Relaxed structures: Fddd TiGe2(111) on Fm-3m TaN(100)

4 cells of TiGe2(111) on 10 of TaN(100), with [01-1] along [011]; the film is strained by +1.4% and −2.1% in the plane and +0.6% along its normal. The learned potential PET-MAD placed the film on the substrate, for up to three pairs of terminations. DFT then relaxed up to 6 Å on each side of the interface, with the rest of the substrate held and the rest of the film rigid, and the same atoms of each slab alone.

The interface (48 Ge, 60 N, 60 Ta and 24 Ti atoms), relaxed in r2SCAN+rVV10:
192
Lattice="6.2063 0 0 0 15.5158 0 0 0 38.4" pbc="T T F"
N 2.826 3.003 6.921
N 5.929 3.003 6.921
N 2.826 6.106 6.921
N 5.929 6.106 6.921
N 2.826 9.209 6.921
N 5.929 9.209 6.921
N 2.826 12.312 6.921
N 5.929 12.312 6.921
N 2.826 15.415 6.921
N 5.929 15.415 6.921
Ta 1.272 1.448 7.282
Ta 4.376 1.448 7.282
Ta 1.272 4.551 7.282
Ta 4.376 4.551 7.282
Ta 1.272 7.654 7.282
Ta 4.376 7.654 7.282
Ta 1.272 10.757 7.282
Ta 4.376 10.757 7.282
Ta 1.272 13.86 7.282
Ta 4.376 13.86 7.282
Ta 2.865 3.025 9.207
Ta 5.969 3.025 9.207
Ta 2.865 6.128 9.207
Ta 5.969 6.128 9.207
Ta 2.865 9.231 9.207
Ta 5.969 9.231 9.207
Ta 2.865 12.334 9.207
Ta 5.969 12.334 9.207
Ta 2.865 15.437 9.207
Ta 5.969 15.437 9.207
N 1.314 1.476 9.458
N 4.418 1.476 9.458
N 1.314 4.58 9.458
N 4.418 4.58 9.458
N 1.314 7.683 9.458
N 4.418 7.683 9.458
N 1.314 10.786 9.458
N 4.418 10.786 9.458
N 1.314 13.889 9.458
N 4.418 13.889 9.458
N 2.802 3.011 11.462
N 5.905 3.011 11.462
N 2.802 6.114 11.462
N 5.905 6.114 11.462
N 2.802 9.217 11.462
N 5.905 9.217 11.462
N 2.802 12.32 11.462
N 5.905 12.32 11.462
N 2.802 15.423 11.462
N 5.905 15.423 11.462
Ta 1.259 1.462 11.673
Ta 4.362 1.462 11.673
Ta 1.259 4.565 11.673
Ta 4.362 4.565 11.673
Ta 1.259 7.668 11.673
Ta 4.362 7.668 11.673
Ta 1.259 10.771 11.673
Ta 4.362 10.771 11.673
Ta 1.259 13.874 11.673
Ta 4.362 13.874 11.673
Ta 2.607 3.027 13.682
Ta 6.029 3.008 13.704
Ta 5.788 6.111 13.672
Ta 2.952 6.233 13.698
Ta 2.901 9.15 13.678
Ta 6.082 9.374 13.685
Ta 6.093 12.164 13.69
Ta 2.908 12.442 13.678
Ta 2.966 15.331 13.713
Ta 5.814 15.476 13.702
N 1.3 1.312 13.899
N 4.318 1.593 13.866
N 4.328 4.458 13.869
N 1.276 4.735 13.87
N 1.25 7.644 13.858
N 4.529 7.813 13.888
N 1.531 10.774 13.898
N 4.379 10.784 13.885
N 4.56 13.771 13.879
N 1.249 13.926 13.879
N 6.043 3.018 15.912
N 2.679 3.075 15.905
N 5.829 6.025 15.875
N 2.925 6.202 15.939
N 2.895 9.166 15.905
N 6.012 9.296 15.902
N 6.056 12.18 15.941
N 2.836 12.47 15.891
N 2.955 15.345 15.934
N 5.852 15.502 15.936
Ta 1.354 1.375 16.144
Ta 4.326 1.616 16.098
Ta 4.324 4.433 16.097
Ta 1.281 4.751 16.125
Ta 1.186 7.613 16.076
Ta 4.55 7.709 16.107
Ta 1.5 10.781 16.131
Ta 4.336 10.82 16.142
Ta 4.535 13.737 16.11
Ta 1.206 13.928 16.136
Ta 2.888 6.051 18.131
Ta 5.999 6.278 18.128
N 1.373 7.839 18.133
Ta 2.772 2.965 18.218
Ta 5.855 3.161 18.153
N 4.408 7.82 18.161
N 1.351 10.579 18.157
N 4.547 10.597 18.224
Ta 3.007 12.169 18.185
Ta 6.053 12.353 18.174
N 4.419 13.921 18.16
Ta 2.732 15.456 18.156
Ta 6.044 15.466 18.221
N 4.391 1.406 18.253
N 1.27 4.581 18.305
N 4.397 4.656 18.296
N 1.388 13.8 18.334
N 1.215 1.562 18.368
Ta 2.879 9.205 18.911
Ta 6.055 9.173 18.957
Ge 2.688 7.072 20.609
Ge 5.493 2.869 20.702
Ge 0.034 11.242 20.665
Ge 2.964 14.723 20.701
Ge 2.874 11.19 20.804
Ge 5.98 7.236 20.855
Ge 5.835 14.994 20.944
Ge 2.82 3.319 21.024
Ti 1.434 1.197 21.604
Ti 4.522 5.207 21.637
Ti 1.475 9.111 21.597
Ti 4.536 12.915 21.739
Ti 4.549 9.86 22.498
Ti 1.481 5.953 22.64
Ti 1.419 13.7 22.666
Ti 4.56 1.984 22.8
Ge 0.508 3.615 22.772
Ge 3.666 7.478 22.911
Ge 3.538 15.222 23.047
Ge 0.442 11.337 23.076
Ge 0.357 0.467 23.839
Ge 3.469 4.345 23.826
Ge 0.338 8.243 23.775
Ge 3.411 12.107 23.846
Ge 2.408 2.02 24.232
Ge 5.572 5.884 24.191
Ge 2.496 9.751 24.179
Ge 5.538 13.653 24.23
Ge 5.579 2.881 25.146
Ge 2.47 6.749 25.138
Ge 5.551 10.584 25.212
Ge 2.445 14.476 25.214
Ti 4.519 0.536 25.533
Ti 1.428 4.408 25.506
Ti 4.546 8.257 25.52
Ti 1.423 12.14 25.537
Ti 1.368 1.349 26.486
Ti 4.471 5.228 26.486
Ti 1.368 9.106 26.486
Ti 4.471 12.985 26.486
Ge 3.469 2.878 26.774
Ge 0.366 6.757 26.774
Ge 3.469 10.636 26.774
Ge 0.366 14.515 26.774
Ge 0.309 3.687 27.79
Ge 3.413 7.566 27.79
Ge 0.309 11.445 27.79
Ge 3.413 15.324 27.79
Ge 5.53 1.321 28.144
Ge 2.427 5.2 28.144
Ge 5.53 9.079 28.144
Ge 2.427 12.958 28.144
Ge 2.347 2.128 28.945
Ge 5.45 6.007 28.945
Ge 2.347 9.886 28.945
Ge 5.45 13.765 28.945
Ti 4.458 3.654 29.451
Ti 1.355 7.533 29.451
Ti 4.458 11.412 29.451
Ti 1.355 15.291 29.451
Ti 4.388 0.542 30.33
Ti 1.285 4.421 30.33
Ti 4.388 8.3 30.33
Ti 1.285 12.179 30.33
Ge 0.133 2.118 30.763
Ge 3.236 5.997 30.763
Ge 0.133 9.876 30.763
Ge 3.236 13.755 30.763
Ge 2.713 2.302 31.401
Ge 5.816 6.181 31.401
Ge 2.713 10.06 31.401
Ge 5.816 13.939 31.401

The strained slab of Fddd TiGe2(111) alone (48 Ge and 24 Ti atoms), relaxed in r2SCAN+rVV10:
72
Lattice="6.2063 0 0 0 15.5158 0 0 0 24" pbc="T T F"
Ge 0.073 3.741 6.579
Ge 3.176 7.62 6.579
Ge 0.073 11.499 6.579
Ge 3.176 15.378 6.579
Ge 2.615 3.867 7.18
Ge 5.717 7.746 7.181
Ge 2.614 11.625 7.181
Ge 5.717 15.504 7.181
Ti 1.458 1.548 7.681
Ti 4.561 5.426 7.681
Ti 1.458 9.305 7.681
Ti 4.561 13.184 7.681
Ti 4.468 2.294 8.537
Ti 1.365 6.173 8.537
Ti 4.468 10.052 8.537
Ti 1.365 13.931 8.537
Ge 0.39 3.816 9.029
Ge 3.494 7.695 9.029
Ge 0.39 11.574 9.029
Ge 3.494 15.453 9.029
Ge 0.285 0.71 9.829
Ge 3.388 4.589 9.829
Ge 0.285 8.468 9.829
Ge 3.388 12.347 9.829
Ge 2.397 2.252 10.206
Ge 5.501 6.131 10.206
Ge 2.397 10.01 10.206
Ge 5.501 13.889 10.206
Ge 5.468 3.053 11.204
Ge 2.365 6.932 11.204
Ge 5.468 10.81 11.204
Ge 2.365 14.689 11.204
Ti 4.469 0.705 11.512
Ti 1.366 4.584 11.512
Ti 4.469 8.463 11.512
Ti 1.366 12.342 11.512
Ti 1.304 1.562 12.496
Ti 4.407 5.441 12.496
Ti 1.304 9.32 12.496
Ti 4.407 13.199 12.496
Ge 3.405 3.091 12.784
Ge 0.302 6.97 12.784
Ge 3.405 10.849 12.784
Ge 0.302 14.728 12.784
Ge 3.349 0.022 13.8
Ge 0.246 3.901 13.8
Ge 3.349 7.78 13.8
Ge 0.246 11.659 13.8
Ge 5.467 1.535 14.154
Ge 2.364 5.414 14.154
Ge 5.467 9.293 14.154
Ge 2.364 13.172 14.154
Ge 2.283 2.342 14.955
Ge 5.386 6.221 14.955
Ge 2.283 10.1 14.955
Ge 5.386 13.979 14.955
Ti 4.395 3.868 15.461
Ti 1.292 7.747 15.461
Ti 4.395 11.626 15.461
Ti 1.292 15.505 15.461
Ti 4.325 0.756 16.34
Ti 1.222 4.635 16.34
Ti 4.325 8.514 16.34
Ti 1.222 12.393 16.34
Ge 0.07 2.331 16.773
Ge 3.173 6.21 16.773
Ge 0.07 10.089 16.773
Ge 3.173 13.968 16.773
Ge 2.649 2.515 17.411
Ge 5.752 6.394 17.411
Ge 2.649 10.273 17.411
Ge 5.752 14.152 17.411
